Relaxed crystal structures

Fe3Ni3B2 (P21), relaxed in r2SCAN:
{"group": "P2_1", "cell": {"a": 4.454, "b": 5.247, "c": 6.586, "beta": 89.71}, "sites": [["Fe", "2a", 0.0979, 0.0015, 0.1897], ["Fe", "2a", 0.0991, 0, 0.812], ["Fe", "2a", 0.4003, 0.3575, 0.306], ["Ni", "2a", 0.1195, 0.7043, 0.4973], ["Ni", "2a", 0.3836, 0.654, 0.003], ["Ni", "2a", 0.4053, 0.3643, 0.6832], ["B", "2a", 0.205, 0.3059, 0.9946], ["B", "2a", 0.2995, 0.0582, 0.506]]}

Fe3NiSi (P213), relaxed in r2SCAN:
{"group": "P2_13", "cell": {"a": 6.138}, "sites": [["Fe", "12b", 0.0433, 0.1277, 0.7962], ["Ni", "4a", 0.5658, 0.5658, 0.5658], ["Si", "4a", 0.1838, 0.1838, 0.1838]]}

Fe7Ni2 (P-3m1), relaxed in r2SCAN:
{"group": "P-3m1", "cell": {"a": 4.035, "c": 7.409}, "sites": [["Fe", "1a", 0, 0, 0], ["Fe", "2c", 0, 0, 0.3336], ["Fe", "2d", "1/3", "2/3", 0.1104], ["Fe", "2d", "1/3", "2/3", 0.4446], ["Ni", "2d", "1/3", "2/3", 0.7794]]}
